Relaxed surfaces of KNbO2 (P63/mmc)

Miller indices refer to the conventional cell with roughly a = 3.0 Å, c = 13.0 Å. A slab's termination, or an adsorbate's site, needn't be the most stable one. Unless it was free, the lattice is the bulk crystal's, which may come from another functional.

A (0001) slab (4 K, 4 Nb and 8 O atoms), relaxed in r2SCAN+rVV10:
16
Lattice="3.0006 0 0 0 5.1973 0 0 0 28.3861" pbc="T T F"
K 0 5.181 7.905
O 1.5 0.859 9.734
O 0 3.473 9.758
Nb 0 1.736 10.976
Nb 1.5 4.319 10.995
O 1.5 0.871 12.258
O 0 3.459 12.271
K 0 0.004 14.186
K 1.5 2.595 14.2
O 0 1.727 16.128
O 1.5 4.337 16.115
Nb 1.5 0.863 17.41
Nb 0 3.477 17.391
O 1.5 4.323 18.628
O 0 1.74 18.652
K 1.5 2.615 20.481

A (10-11) slab (20 K, 20 Nb and 40 O atoms), relaxed in r2SCAN+rVV10:
80
Lattice="6.0013 0 0 1.5003 13.0867 0 0 0 28.2944" pbc="T T F"
K 6.002 7.436 7.065
Nb 1.505 2.707 8.206
Nb 4.496 2.707 8.205
K 3 12.236 8.325
K 6.002 12.277 8.42
O 2.997 1.329 8.72
O 6.005 1.332 8.716
O 3.001 3.857 9.089
O 6.001 3.869 9.087
O 1.469 8.066 9.057
O 4.532 8.066 9.057
O 1.504 10.51 9.568
O 4.497 10.51 9.568
K 1.515 5.787 9.992
K 4.486 5.787 9.992
Nb 3.001 9.094 10.054
Nb 6.001 9.109 10.088
Nb 6.002 2.365 10.648
Nb 3 2.361 10.656
O 1.5 1.01 11.266
O 4.501 1.007 11.262
O 3.001 7.496 11.466
O 6.001 7.499 11.481
K 1.505 12.068 11.498
K 4.497 12.067 11.498
O 1.501 3.492 11.669
O 4.5 3.491 11.668
O 3.001 9.964 12.005
O 6.001 9.972 12.025
Nb 1.503 8.553 12.593
Nb 4.498 8.553 12.592
K 3.001 5.266 12.786
K 6.001 5.266 12.781
Nb 1.5 1.94 13.176
Nb 4.501 1.939 13.175
O 3.002 0.529 13.758
O 6 0.529 13.758
O 4.5 6.958 14.05
O 1.501 6.957 14.05
K 3 11.536 14.143
O 3.001 3.033 14.245
O 6.001 3.034 14.244
K 6.001 11.541 14.152
O 1.501 9.462 14.537
O 4.5 9.462 14.536
Nb 3.001 8.052 15.119
Nb 6.001 8.051 15.118
K 1.5 4.725 15.514
K 4.501 4.725 15.508
Nb 3.004 1.437 15.702
Nb 5.998 1.437 15.702
O 1.5 0.019 16.269
O 4.501 0.027 16.29
O 3.001 6.5 16.626
O 6.001 6.499 16.625
O 1.5 2.491 16.813
O 4.501 2.495 16.828
K 1.496 11.009 16.797
K 4.505 11.01 16.796
O 3.001 8.984 17.033
O 6.002 8.981 17.029
Nb 1.5 7.625 17.646
Nb 4.501 7.63 17.639
Nb 1.5 0.881 18.206
Nb 4.501 0.896 18.24
K 3.015 4.203 18.303
K 5.987 4.203 18.302
O 1.497 12.567 18.727
O 4.504 12.567 18.727
O 2.969 1.925 19.238
O 6.032 1.925 19.237
O 1.501 6.121 19.208
O 4.501 6.134 19.206
O 1.497 8.659 19.579
O 4.505 8.662 19.575
K 3 10.8 19.875
K 6.002 10.841 19.969
Nb 3.006 7.284 20.089
Nb 5.996 7.284 20.088
K 1.5 2.555 21.229

A (10-10) slab (8 K, 8 Nb and 16 O atoms), relaxed in r2SCAN+rVV10:
32
Lattice="3.0006 0 0 0 12.8261 0 0 0 26.8207" pbc="T T F"
Nb 1.5 3.207 8.039
O 0 1.91 8.739
O 0 4.503 8.739
K 1.5 6.661 9.057
K 1.5 12.579 9.057
O 0 8.344 10.417
O 0 10.896 10.417
Nb 0 3.207 10.498
Nb 1.5 9.62 11.193
O 1.5 1.943 11.314
O 1.5 4.47 11.314
K 0 0.007 12.05
K 0 6.407 12.05
O 1.5 8.362 12.915
O 1.5 10.877 12.915
Nb 1.5 3.207 13.054
Nb 0 9.62 13.767
O 0 1.949 13.906
O 0 4.464 13.906
K 1.5 6.42 14.771
K 1.5 12.82 14.771
O 0 8.356 15.507
O 0 10.883 15.507
Nb 0 3.207 15.627
Nb 1.5 9.62 16.323
O 1.5 1.93 16.403
O 1.5 4.483 16.403
K 0 0.248 17.764
K 0 6.166 17.764
O 1.5 8.323 18.082
O 1.5 10.916 18.082
Nb 0 9.62 18.781

A (10-11) slab (10 K, 10 Nb and 20 O atoms), relaxed in r2SCAN+rVV10 with the first 13 atoms held:
40
Lattice="3.0006 0 0 1.5003 13.0867 0 0 0 28.0822" pbc="T T F"
O 3.001 9.996 12.067
Nb 1.5 8.568 12.662
K 3.001 5.253 12.874
Nb 1.5 1.939 13.086
O 3.001 0.511 13.681
O 1.5 6.968 14.105
K 3.001 11.539 14.147
O 3.001 3.022 14.189
O 1.5 9.48 14.614
Nb 3.001 8.052 15.208
K 1.5 4.737 15.421
Nb 3.001 1.423 15.633
O 3.001 13.082 16.227
K 3.001 7.304 7.125
Nb 1.5 2.923 8.156
K 3.001 12.396 8.488
O 3.001 1.521 8.559
O 3.001 3.998 9.126
O 1.5 8.069 9.066
O 1.5 10.532 9.618
K 1.5 5.82 10.147
Nb 3.001 9.13 10.138
Nb 3.001 2.422 10.582
O 1.5 1.036 11.134
O 3.001 7.519 11.539
K 1.5 12.099 11.528
O 1.5 3.524 11.643
O 1.5 2.483 16.734
O 3.001 6.487 16.695
K 1.5 10.999 16.794
O 3.001 8.973 17.104
Nb 1.5 7.624 17.715
Nb 1.5 0.882 18.18
K 3.001 4.202 18.406
O 1.5 12.561 18.688
O 3.001 1.892 19.073
O 1.5 6.162 19.303
O 1.5 8.698 19.636
K 3.001 10.888 19.943
Nb 3.001 7.331 20.157

A (10-11) slab (10 K, 10 Nb and 20 O atoms), relaxed in r2SCAN+rVV10 with the first 13 atoms held:
40
Lattice="3.0006 0 0 1.5003 13.0867 0 0 0 28.0822" pbc="T T F"
O 3.001 9.996 12.067
Nb 1.5 8.568 12.662
K 3.001 5.253 12.874
Nb 1.5 1.939 13.086
O 3.001 0.511 13.681
O 1.5 6.968 14.105
K 3.001 11.539 14.147
O 3.001 3.022 14.189
O 1.5 9.48 14.614
Nb 3.001 8.052 15.208
K 1.5 4.737 15.421
Nb 3.001 1.423 15.633
O 3.001 13.082 16.227
K 3.001 7.397 7.1
Nb 1.5 2.885 8.156
K 3.001 12.362 8.453
O 3.001 1.479 8.586
O 3.001 3.985 9.115
O 1.5 8.066 9.065
O 1.5 10.525 9.617
K 1.5 5.81 10.133
Nb 3.001 9.126 10.141
Nb 3.001 2.418 10.58
O 1.5 1.036 11.146
O 3.001 7.516 11.539
K 1.5 12.1 11.518
O 1.5 3.521 11.641
O 1.5 2.477 16.74
O 3.001 6.485 16.694
K 1.5 10.992 16.798
O 3.001 8.972 17.103
Nb 1.5 7.623 17.714
Nb 1.5 0.879 18.182
K 3.001 4.209 18.417
O 1.5 12.561 18.688
O 3.001 1.888 19.073
O 1.5 6.164 19.307
O 1.5 8.705 19.627
K 3.001 10.884 19.955
Nb 3.001 7.339 20.156

A (20-21) slab (16 K, 16 Nb and 32 O atoms), relaxed in r2SCAN+rVV10 with the first 27 atoms held:
64
Lattice="3.0006 0 0 1.5003 25.7835 0 0 0 27.4097" pbc="T T F"
Nb 3.001 15.602 11.658
K 1.5 25.26 11.766
Nb 1.5 9.134 11.874
O 3.001 20.708 12.175
K 3.001 5.857 12.412
O 1.5 14.24 12.391
O 3.001 23.257 12.434
O 1.5 16.789 12.649
Nb 1.5 2.579 12.951
K 3.001 12.237 13.059
Nb 1.5 21.895 13.166
O 1.5 7.685 13.468
O 3.001 1.217 13.683
O 1.5 10.234 13.726
K 3.001 18.617 13.705
O 3.001 3.766 13.942
Nb 1.5 15.34 14.243
K 3.001 24.998 14.351
Nb 3.001 8.872 14.459
O 1.5 20.446 14.761
K 1.5 5.595 14.998
O 3.001 13.978 14.976
O 1.5 22.995 15.019
O 3.001 16.527 15.234
Nb 3.001 2.317 15.536
K 1.5 11.975 15.644
Nb 3.001 21.633 15.752
K 3.001 20.081 7.795
Nb 1.5 3.076 7.976
O 3.001 1.72 8.545
K 3.001 25.311 8.703
O 3.001 4.296 8.798
Nb 1.5 15.842 9.202
K 1.5 6.37 9.469
O 1.5 21.034 9.649
O 3.001 14.486 9.765
O 1.5 23.536 9.974
K 1.5 12.336 10.078
O 3.001 17.031 10.052
Nb 3.001 2.833 10.419
Nb 3.001 22.189 10.609
O 3.001 7.943 10.978
K 1.5 18.901 10.954
O 1.5 1.492 11.108
O 3.001 10.476 11.234
O 1.5 4.018 11.359
O 3.001 7.43 16.048
O 1.5 0.978 16.175
O 3.001 9.952 16.307
O 1.5 3.507 16.433
K 1.5 18.301 16.698
Nb 3.001 15.014 16.835
Nb 1.5 8.611 16.991
O 1.5 13.644 17.44
O 3.001 20.291 17.434
K 1.5 24.983 17.372
O 1.5 16.086 17.637
O 3.001 22.836 17.576
K 3.001 5.071 17.945
Nb 1.5 21.518 18.202
O 1.5 7.141 18.606
K 3.001 11.904 18.699
O 1.5 9.712 18.878
Nb 3.001 8.354 19.436

A (20-23) slab (18 K, 18 Nb and 36 O atoms), relaxed in r2SCAN+rVV10 with the first 29 atoms held:
72
Lattice="3.0006 0 0 1.5003 26.8107 0 0 0 26.9558" pbc="T T F"
O 1.5 3.034 11.468
Nb 1.5 15.088 11.51
K 3.001 18.408 11.613
Nb 1.5 21.728 11.717
O 3.001 6.971 11.759
O 3.001 13.61 11.966
K 1.5 11.516 12.235
O 3.001 9.422 12.504
O 3.001 16.062 12.711
Nb 1.5 1.305 12.753
K 3.001 4.625 12.856
Nb 1.5 7.945 12.96
O 1.5 19.998 13.002
O 1.5 26.638 13.209
K 3.001 24.544 13.478
O 1.5 22.45 13.747
O 3.001 2.279 13.954
Nb 3.001 14.332 13.996
K 1.5 17.652 14.099
O 1.5 6.215 14.245
Nb 3.001 20.972 14.203
O 1.5 12.855 14.452
K 3.001 10.761 14.721
O 1.5 8.667 14.99
Nb 3.001 0.549 15.239
O 1.5 15.306 15.197
K 1.5 3.869 15.343
Nb 3.001 7.189 15.446
O 3.001 19.243 15.488
K 3.001 7.303 7.314
Nb 1.5 2.688 7.928
K 3.001 25.862 7.922
O 3.001 1.249 8.233
K 3.001 19.413 8.177
O 1.5 21.438 8.28
O 1.5 23.905 8.837
O 3.001 3.706 8.975
Nb 3.001 15.796 9.142
O 1.5 7.781 9.34
K 3.001 12.177 9.261
Nb 3.001 22.471 9.253
O 1.5 14.359 9.443
O 1.5 10.171 10.143
K 1.5 5.423 10.171
O 1.5 16.819 10.199
Nb 3.001 2.02 10.306
Nb 3.001 8.728 10.51
O 3.001 20.787 10.541
O 1.5 0.59 10.74
K 1.5 25.326 10.895
O 3.001 23.191 11.259
O 3.001 25.902 15.709
K 1.5 23.765 16.109
O 3.001 21.698 16.171
O 1.5 1.505 16.404
Nb 1.5 13.528 16.477
Nb 1.5 20.288 16.638
O 3.001 5.459 16.751
O 3.001 12.071 16.809
K 3.001 16.819 17.037
O 3.001 7.919 17.51
O 3.001 14.436 17.465
K 1.5 10.107 17.696
Nb 3.001 26.658 17.706
Nb 1.5 6.482 17.811
O 1.5 18.698 18.104
O 1.5 25.23 18.148
O 1.5 21.205 18.641
O 3.001 0.891 18.672
K 1.5 2.91 18.783
Nb 3.001 19.798 19.047
K 3.001 23.378 19.176

A (11-22) slab (16 K, 16 Nb and 32 O atoms), relaxed in r2SCAN+rVV10 with the first 24 atoms held:
64
Lattice="5.1973 0 0 0 13.1724 0 0 0 26.8084" pbc="T T F"
O 0.866 3.344 11.285
O 1.732 9.931 11.285
K 2.599 5.219 11.724
K 0 11.805 11.724
O 3.465 0.508 12.163
O 4.331 7.094 12.163
Nb 1.732 1.755 12.454
Nb 0.866 8.341 12.454
O 3.465 3.003 12.746
O 4.331 9.589 12.746
K 0 4.877 13.185
K 2.599 11.464 13.185
O 0.866 0.166 13.624
O 1.732 6.752 13.624
Nb 4.331 1.413 13.915
Nb 3.465 8 13.915
O 0.866 2.661 14.207
O 1.732 9.247 14.207
K 2.599 4.536 14.646
K 0 11.122 14.646
O 4.331 6.41 15.084
O 3.465 12.997 15.084
Nb 1.732 1.072 15.376
Nb 0.866 7.658 15.376
K 2.52 5.464 7.49
K 0.079 12.05 7.49
O 0.717 1.292 7.994
O 1.882 7.879 7.994
Nb 4.547 2.554 8.265
Nb 3.248 9.14 8.265
O 0.706 3.878 8.374
O 1.893 10.464 8.374
O 3.467 1.178 9.319
O 4.329 7.764 9.319
Nb 1.767 2.368 9.573
Nb 0.831 8.954 9.573
O 3.44 3.621 9.766
O 4.355 10.207 9.766
K 0.025 5.6 10.019
K 2.574 12.186 10.019
O 0.889 0.862 10.758
O 1.709 7.449 10.758
Nb 4.33 2.081 11.05
Nb 3.466 8.667 11.05
O 3.482 2.296 15.646
O 4.314 8.882 15.646
K 5.154 4.132 16.316
K 2.642 10.719 16.316
O 1.745 6.097 16.588
O 0.854 12.683 16.588
Nb 4.367 0.767 16.827
Nb 3.429 7.354 16.827
O 0.884 1.981 17.089
O 1.714 8.567 17.089
O 4.484 5.82 18.028
O 3.312 12.406 18.028
Nb 1.918 0.538 18.129
Nb 0.68 7.124 18.129
O 3.323 1.778 18.465
K 2.484 4.133 18.49
O 4.473 8.364 18.465
K 0.115 10.719 18.49
K 4.275 0.742 20.667
K 3.521 7.328 20.667

A (21-30) slab (22 K, 22 Nb and 44 O atoms), relaxed in r2SCAN+rVV10:
88
Lattice="7.939 0 0 0 12.8261 0 0 0 26.6915" pbc="T T F"
K 5.327 0.241 7.712
K 5.327 6.172 7.712
Nb 1.885 3.207 8.093
O 3.264 1.883 8.239
O 3.264 4.531 8.239
K 2.108 6.848 8.581
K 2.108 12.391 8.581
O 6.844 8.237 8.754
O 6.844 11.002 8.754
Nb 6.974 3.207 9.028
O 0.651 1.93 9.225
O 0.651 4.483 9.225
Nb 0.125 9.62 9.154
Nb 4.103 3.207 9.802
O 4.005 8.34 9.754
O 4.005 10.899 9.754
O 5.758 1.932 10.107
O 5.758 4.481 10.107
Nb 5.471 9.62 10.084
K 7.404 0.012 10.349
K 7.404 6.401 10.349
O 1.091 8.362 10.645
O 1.091 10.877 10.645
Nb 1.227 3.207 10.86
Nb 2.768 9.62 10.938
O 2.928 1.966 11.132
O 2.928 4.447 11.132
K 4.498 0.014 11.227
K 4.498 6.399 11.227
O 6.159 8.358 11.665
O 6.159 10.881 11.665
Nb 6.306 3.207 11.816
Nb 7.901 9.62 11.99
O 0.065 1.937 12.129
O 0.065 4.476 12.129
K 1.736 0 12.278
K 1.736 6.413 12.278
O 3.342 8.365 12.615
O 3.342 10.874 12.615
Nb 3.469 3.207 12.765
Nb 5.035 9.62 12.945
O 5.146 1.93 13.077
O 5.146 4.483 13.077
K 6.805 0 13.346
K 6.805 6.413 13.346
O 0.525 8.344 13.614
O 0.525 10.896 13.614
Nb 0.636 3.207 13.746
Nb 2.202 9.62 13.927
O 2.329 1.952 14.076
O 2.329 4.461 14.076
K 3.935 0 14.413
K 3.935 6.413 14.413
O 5.606 8.351 14.563
O 5.606 10.889 14.563
Nb 5.709 3.207 14.702
Nb 7.304 9.62 14.875
O 7.451 1.945 15.027
O 7.451 4.468 15.027
K 1.173 6.427 15.464
K 1.173 12.812 15.464
O 2.743 8.379 15.56
O 2.743 10.86 15.56
Nb 2.902 3.207 15.753
Nb 4.444 9.62 15.832
O 4.58 1.949 16.046
O 4.58 4.464 16.046
K 6.206 6.425 16.343
K 6.206 12.814 16.343
Nb 0.2 3.207 16.607
O 7.852 8.345 16.584
O 7.852 10.894 16.584
O 1.666 1.927 16.938
O 1.666 4.486 16.938
Nb 1.567 9.62 16.89
Nb 5.546 3.207 17.538
O 5.02 8.343 17.466
O 5.02 10.896 17.466
Nb 6.636 9.62 17.663
O 6.765 1.824 17.938
O 6.765 4.589 17.938
K 3.562 0.435 18.11
K 3.562 5.978 18.11
O 2.407 8.296 18.452
O 2.407 10.944 18.452
Nb 3.785 9.62 18.598
K 0.343 6.655 18.98
K 0.343 12.585 18.98

A (10-12) slab (10 K, 10 Nb and 20 O atoms), relaxed in r2SCAN+rVV10:
40
Lattice="3.0006 0 0 0 13.8391 0 0 0 26.9588" pbc="T T F"
O 1.5 7.53 7.918
K 0 11.796 8.014
K 1.5 5.161 8.055
Nb 0 1.506 8.446
O 1.5 0.049 8.653
O 1.5 9.827 8.822
Nb 0 8.347 9.018
O 1.5 2.471 9.568
O 0 6.472 10.079
Nb 1.5 0.643 10.773
K 0 4.06 10.927
K 1.5 10.974 11.009
O 0 8.793 11.105
O 0 13.022 11.095
Nb 1.5 7.291 11.397
O 0 1.538 12.008
O 1.5 5.455 12.521
Nb 0 13.556 13.167
K 1.5 3.016 13.479
O 1.5 7.811 13.481
K 0 9.935 13.479
O 1.5 12.059 13.478
Nb 0 6.315 13.792
O 1.5 0.577 14.437
O 0 4.493 14.951
Nb 1.5 12.58 15.562
O 0 6.848 15.864
O 0 11.078 15.854
K 0 1.971 16.032
K 1.5 8.897 15.95
Nb 1.5 5.389 16.186
O 0 13.399 16.88
O 1.5 3.561 17.391
Nb 0 11.524 17.94
O 1.5 10.044 18.137
O 1.5 5.983 18.306
Nb 0 4.526 18.512
K 1.5 0.871 18.904
K 0 8.075 18.945
O 1.5 12.341 19.041
